Relaxed point defects in Ba4Zr3TiO12 (P4/mmm)

Each is one defect in a periodic cell, named by the atoms that it adds and removes. Nearby atoms may have rearranged, and its site needn't be the most stable one. Unless it was free, the lattice is the bulk crystal's, which may come from another functional.

K in place of one Ba atom (Ba19KO60Ti5Zr15, charge -1), relaxed in r2SCAN:
100
Lattice="-4.1648 -8.3296 0 -8.3296 4.1648 0 4.1648 0 -16.5659" pbc="T T T"
Zr -2.066 -6.256 -16.552
Zr -6.257 -2.086 -16.551
Zr 2.106 -2.068 -16.55
Zr -2.085 2.103 -16.548
O -2.114 -6.211 -14.46
K -8.327 -4.162 -14.463
Ba -4.169 -4.161 -14.461
Ba 0 -4.167 -14.459
O -2.075 -2.072 -14.458
O 2.065 -2.115 -14.461
O -6.213 -2.032 -14.458
Ba -4.159 0.016 -14.459
Ba 0.012 0 -14.454
O -2.035 2.064 -14.457
Zr -2.075 -6.264 -12.372
O -2.098 -4.16 -12.357
Zr -6.264 -2.093 -12.372
O -4.16 -2.06 -12.359
Zr -2.082 -2.083 -12.352
O 0.005 -2.096 -12.355
O -2.061 0.008 -12.357
Zr -6.234 2.089 -12.373
Zr -2.092 2.098 -12.37
O -4.16 -6.238 -12.344
O -6.208 -4.155 -12.323
O -8.328 -2.046 -12.322
O -6.248 0.004 -12.344
O 2.047 0.004 -12.318
O -4.156 2.051 -12.316
Ba -8.361 -4.199 -10.272
Ba -4.194 -4.201 -10.266
Ba -0.027 -4.199 -10.271
Ba -4.205 -0.032 -10.268
Ba -0.034 -0.029 -10.269
O -2.044 -6.197 -10.222
O -6.196 -2.039 -10.222
O -2.041 -2.039 -10.222
O -6.21 2.124 -10.22
O -2.035 2.12 -10.221
O -2.078 -8.226 -8.291
Ti -2.214 -6.376 -8.295
O -4.067 -6.237 -8.284
O -6.242 -4.066 -8.288
O -2.074 -4.061 -8.28
Ti -6.377 -2.217 -8.296
Ti -2.215 -2.216 -8.284
O -8.228 -2.074 -8.289
O -4.065 -2.073 -8.279
O 0.093 -2.07 -8.283
O -6.246 0.105 -8.282
O -2.082 0.097 -8.282
Ti -2.215 1.944 -8.294
Ti -6.387 1.952 -8.294
O -4.067 2.094 -8.288
O -6.204 -6.205 -6.348
O -2.036 -6.204 -6.348
Ba -8.362 -4.198 -6.326
Ba -4.197 -4.202 -6.32
O -6.204 -2.04 -6.35
O -2.037 -2.037 -6.345
Ba -8.361 -0.035 -6.319
Ba -4.201 -0.03 -6.318
Ba -0.031 -0.032 -6.321
O -6.204 2.132 -6.347
Zr -6.247 -6.246 -4.214
O -4.157 -6.242 -4.215
Zr -2.08 -6.247 -4.214
O -10.41 -4.158 -4.216
O -6.241 -4.155 -4.222
O -2.079 -4.156 -4.221
O -8.322 -2.081 -4.223
Zr -6.247 -2.081 -4.221
O -4.158 -2.072 -4.224
Zr -2.083 -2.08 -4.212
O 0.006 -2.073 -4.213
O -6.249 0.008 -4.224
O -2.074 0.009 -4.215
Zr -6.247 2.082 -4.213
O -4.158 2.091 -4.222
O -6.24 -6.229 -2.12
Ba -8.325 -4.169 -2.09
Ba -4.153 -4.16 -2.091
O -10.395 -2.069 -2.119
O -6.236 -2.071 -2.118
O -2.081 -2.076 -2.119
Ba -8.332 0.003 -2.094
Ba -4.159 0.015 -2.097
Ba 0.005 0.006 -2.092
O -6.234 2.085 -2.118
O -4.16 -6.202 -0.05
O -8.319 2.054 -0.052
O -8.322 -6.242 -0.02
O -10.367 -4.155 -0.046
O -6.259 -4.157 -0.01
O -2.075 -4.158 -0.023
O -8.322 -2.054 -0.008
Zr -6.24 -2.077 0.001
O -4.156 -2.093 -0.009
O -6.22 0.007 -0.011
O -2.114 0.004 -0.048

K in place of one Ba atom (Ba19KO60Ti5Zr15, charge +1), relaxed in r2SCAN:
100
Lattice="-4.1648 -8.3296 0 -8.3296 4.1648 0 4.1648 0 -16.5659" pbc="T T T"
O -6.255 -4.169 -16.556
Zr 2.066 -2.091 -16.552
Zr -2.092 2.078 -16.554
Zr -2.084 -6.251 -16.546
O -0.002 -6.257 -16.533
Zr -2.1 -2.083 -16.542
O -0.017 -2.082 -16.529
O -2.106 -6.25 -14.45
Ba -8.36 -4.19 -14.456
O -6.212 -2.073 -14.451
O 2.071 -2.11 -14.45
Ba -4.173 0.024 -14.454
O -2.086 2.069 -14.451
Ba -4.168 -4.205 -14.45
Ba -0.036 -4.15 -14.449
O -2.181 -2.094 -14.436
Ba -0.018 0 -14.428
O -4.181 -6.259 -12.354
O -0.02 -6.221 -12.396
O -6.229 -4.161 -12.385
Zr -6.305 -2.09 -12.441
O -0.035 -2.093 -12.36
O 2.026 -0.018 -12.407
O -4.181 2.033 -12.386
Zr -2.087 -6.27 -12.32
O -2.132 -4.173 -12.342
Zr -2.124 -2.084 -12.335
O -6.278 -0.015 -12.329
O -2.098 -0.008 -12.347
Zr -6.256 2.081 -12.345
Zr -2.098 2.099 -12.338
O -4.235 -2.062 -12.162
K -8.396 -4.276 -10.396
Ba -4.19 -4.141 -10.267
Ba -0.035 -4.068 -10.278
Ba -0.01 0.005 -10.289
Ba -4.13 0.08 -10.271
O -2.134 -6.306 -10.202
O -2.085 -2.13 -10.207
O -6.285 2.021 -10.2
O -2.051 2.026 -10.201
O -6.437 -2.144 -10.107
O -7.61 -2.186 -9.166
Ti -2.358 -6.184 -8.307
Ti -6.347 -6.062 -8.285
O -2.033 -4.366 -8.281
O -4.132 -2.101 -8.271
O -0.047 -2.081 -8.271
Ti -1.964 -1.922 -8.278
O -2.071 -0.101 -8.278
O -4.162 2.124 -8.266
Ti -6.138 2.273 -8.293
O -6.233 4.108 -8.282
O -4.166 -6.277 -8.23
O -6.138 -4.286 -8.214
O -6.124 -0.053 -8.222
Ti -5.968 -1.866 -8.135
O -1.905 -6.324 -6.403
O -6.244 2.079 -6.355
O -6.261 -6.312 -6.343
Ba -8.307 -4.148 -6.295
Ba -4.13 -4.136 -6.269
O -6.369 -2.103 -6.346
O -2.083 -2.125 -6.336
Ba 0.002 0.001 -6.284
Ba -8.327 0.081 -6.308
Ba -4.086 0.085 -6.249
O -4.139 -6.244 -4.286
O -4.166 -2.081 -4.26
Zr -6.223 -6.236 -4.203
O -10.408 -4.169 -4.208
O -6.225 -4.159 -4.23
O -2.067 -4.177 -4.228
Zr -10.384 -2.088 -4.224
O -8.315 -2.089 -4.154
Zr -6.243 -2.069 -4.153
Zr -2.082 -2.085 -4.201
O 0.005 -2.094 -4.226
O -6.229 0 -4.225
O -2.061 -0.004 -4.188
Zr -6.237 2.088 -4.207
O -4.15 2.099 -4.222
O -6.213 -6.241 -2.113
Ba -8.329 -4.183 -2.091
Ba -4.161 -4.17 -2.085
O -10.448 -2.096 -2.121
O -6.214 -2.083 -2.1
O -2.109 -2.103 -2.109
Ba -8.34 0.01 -2.09
Ba -4.154 0.011 -2.086
Ba -0.003 -0.009 -2.088
O -6.253 2.074 -2.113
O -8.342 -2.093 -0.05
O -6.251 -4.167 0.001
O -2.095 -4.175 -0.007
Zr -10.419 -2.089 -0.021
O -6.262 -0.005 0.001
O -2.092 -0.008 -0.004
O -8.342 2.079 0.001
O -4.171 2.077 -0.016

K in place of one Ba atom (Ba19KO60Ti5Zr15, atomic moments summing to 0.8 μB), loosely relaxed in r2SCAN:
100
Lattice="-4.1648 -8.3296 0 -8.3296 4.1648 0 4.1648 0 -16.5659" pbc="T T T"
Zr -2.078 -6.25 -16.558
O 0.004 -6.256 -16.56
Zr -6.244 -2.088 -16.559
Zr -2.08 -2.089 -16.56
Zr 2.081 -2.086 -16.557
Zr -2.079 2.075 -16.558
O -2.105 -6.251 -14.458
O -6.222 -2.086 -14.457
O -2.097 -2.092 -14.454
O 2.082 -2.097 -14.453
O -2.061 2.066 -14.453
Ba -8.325 -4.167 -14.437
Ba -4.161 -4.173 -14.441
Ba 0.003 -4.166 -14.439
Ba -4.169 -0.007 -14.436
Ba 0.002 -0.004 -14.436
O 0.002 -6.215 -12.435
O -6.2 -4.169 -12.389
O -2.101 -4.174 -12.353
O -6.24 -0.007 -12.356
O -2.064 -0.007 -12.357
O 2.046 -0.01 -12.394
O -4.156 2.045 -12.382
O -4.154 -6.251 -12.322
Zr -2.06 -6.263 -12.332
Zr -6.269 -2.091 -12.339
O -4.171 -2.072 -12.315
Zr -2.083 -2.087 -12.343
O 0 -2.106 -12.336
Zr -6.23 2.089 -12.332
Zr -2.083 2.096 -12.33
K -8.328 -4.126 -10.271
Ba -4.194 -4.13 -10.254
Ba -4.141 0.042 -10.273
Ba 0.023 0.034 -10.262
O -2.013 -6.266 -10.206
Ba 0.01 -4.138 -10.246
O -6.303 -2.093 -10.207
O -2.113 -2.129 -10.215
O -6.277 2.01 -10.206
O -2.036 2 -10.203
O -4.065 -6.27 -8.271
Ti -6.38 -6.094 -8.3
Ti -2.216 -6.1 -8.292
O -6.206 -4.3 -8.265
O -2.091 -4.256 -8.277
O -8.267 -2.102 -8.28
O -4.235 -2.099 -8.277
O -0.054 -2.095 -8.281
Ti -1.971 -1.95 -8.285
Ti -6.115 -1.92 -8.292
O -6.199 -0.084 -8.274
O -2.08 -0.116 -8.284
O -4.153 2.081 -8.272
Ti -6.177 2.236 -8.301
O -6.263 4.04 -8.267
O -6.235 -6.318 -6.361
O -1.969 -6.289 -6.361
O -6.34 -2.118 -6.36
O -6.249 2.032 -6.359
Ba -8.329 -4.13 -6.325
Ba -4.176 -4.131 -6.318
O -2.109 -2.125 -6.347
Ba -4.138 0.032 -6.304
Ba 0.005 0.033 -6.311
Ba -8.318 0.054 -6.321
O -4.152 -6.246 -4.264
O -4.171 -2.085 -4.254
Zr -6.239 -6.247 -4.223
Zr -2.069 -6.245 -4.213
O -10.411 -4.169 -4.227
O -6.237 -4.169 -4.235
O -2.082 -4.171 -4.217
O -8.325 -2.087 -4.174
Zr -6.254 -2.08 -4.206
Zr -2.084 -2.083 -4.218
O 0.001 -2.09 -4.238
O -6.239 -0.005 -4.22
O -2.08 -0.006 -4.209
Zr -6.244 2.084 -4.223
O -4.159 2.08 -4.231
O -6.226 -6.25 -2.124
Ba -8.323 -4.172 -2.105
Ba -4.164 -4.169 -2.096
O -10.43 -2.095 -2.12
O -6.226 -2.091 -2.12
O -2.089 -2.095 -2.119
Ba -8.33 -0.001 -2.103
Ba -4.156 0 -2.099
Ba -0.002 -0.002 -2.106
O -6.251 2.077 -2.122
O -10.41 -4.172 -0.007
O -6.242 -4.17 -0.014
O -8.327 -2.09 -0.03
O -4.164 -2.085 -0.004
O -10.408 -0.006 -0.014
O -6.25 -0.007 -0.015
O -2.075 -0.005 -0.009
O -8.328 2.079 -0.004
O -4.162 2.075 -0.029

One O vacancy (Ba20O59Ti5Zr15, net moment 1 μB), relaxed in HSE06:
99
Lattice="-4.1511 -8.3023 0 -12.4534 -4.1511 0 4.1511 0 -16.509" pbc="T T T"
O -6.228 -8.303 -16.503
O 0 -6.227 -16.489
O -6.227 -4.152 -16.507
O 0 -2.074 -16.495
O -10.354 -10.378 -14.402
Ba -8.304 -8.304 -14.401
Ba -4.15 -8.302 -14.401
O -6.213 -6.226 -14.397
O -2.096 -6.227 -14.402
Ba -4.151 -4.15 -14.399
Ba 0 -4.153 -14.401
Ba -8.302 -4.149 -14.4
O -2.095 -2.077 -14.398
O 2.079 -2.074 -14.407
O -12.453 -10.378 -12.352
Zr -10.384 -10.377 -12.3
O -8.307 -10.38 -12.273
O -10.373 -8.301 -12.321
O -6.226 -8.302 -12.3
O -2.081 -8.303 -12.32
Zr -10.377 -6.227 -12.309
O -8.3 -6.224 -12.305
Zr -6.225 -6.226 -12.298
O -4.147 -6.224 -12.275
Zr -2.069 -6.227 -12.3
O -2.081 -4.153 -12.305
O -6.222 -4.15 -12.305
Zr -2.077 -2.077 -12.299
O -0.002 -2.078 -12.309
O -10.452 -10.351 -10.173
Ba -8.325 -8.29 -10.204
Ba -4.128 -8.315 -10.205
O -2.002 -6.253 -10.173
O -10.379 -6.227 -10.191
O -6.225 -6.209 -10.17
Ba -8.316 -4.152 -10.177
Ba -4.151 -4.151 -10.21
Ba 0.014 -4.15 -10.177
O -2.076 -2.094 -10.171
Ti -10.162 -10.416 -8.255
O -8.305 -10.366 -8.255
O -10.373 -8.297 -8.254
O -6.227 -8.302 -8.255
Ti -6.323 -6.3 -8.254
Ti -10.378 -6.227 -8.255
O -8.288 -6.241 -8.255
O -4.148 -6.239 -8.254
Ti -2.292 -6.189 -8.255
O -2.061 -4.268 -8.255
O -6.241 -4.034 -8.254
O -0.014 -2.062 -8.254
Ti -1.98 -2.003 -8.255
O 2.071 -0.005 -8.255
O -10.451 -10.352 -6.336
Ba -12.44 -8.302 -6.332
Ba -8.325 -8.29 -6.304
Ba -4.128 -8.314 -6.305
O -2.002 -6.253 -6.336
O -10.377 -6.226 -6.319
O -6.226 -6.209 -6.338
Ba -8.316 -4.152 -6.332
Ba -4.151 -4.151 -6.299
O -2.077 -2.094 -6.339
O -12.453 -10.378 -4.157
Zr -10.384 -10.377 -4.209
O -10.373 -8.301 -4.189
O -6.227 -8.302 -4.209
Zr -10.378 -6.227 -4.2
O -8.3 -6.224 -4.2
Zr -6.225 -6.225 -4.21
O -4.147 -6.224 -4.237
Zr -2.069 -6.227 -4.209
O -10.383 -4.152 -4.188
O -2.081 -4.152 -4.204
O -6.222 -4.15 -4.204
O -4.156 -2.078 -4.234
Zr -2.077 -2.077 -4.211
O -0.002 -2.078 -4.204
O -14.553 -10.378 -2.107
O -10.357 -10.378 -2.107
Ba -12.454 -8.305 -2.109
Ba -8.304 -8.303 -2.108
Ba -4.15 -8.3 -2.108
O -10.381 -6.228 -2.102
O -6.207 -6.225 -2.112
Ba -4.151 -4.152 -2.11
Ba -8.302 -4.149 -2.108
O -2.089 -2.076 -2.112
Zr -14.529 -10.378 0
O -12.453 -10.378 -0.02
O -6.226 -8.302 -0.006
O -12.453 -6.227 0
Zr -10.378 -6.227 0.001
O -8.302 -6.229 -0.014
Zr -6.227 -6.227 0.001
O -6.227 -4.151 0
O -2.076 -4.151 -0.002
Zr -6.226 -2.076 -0.001
Zr -2.076 -2.075 -0.001
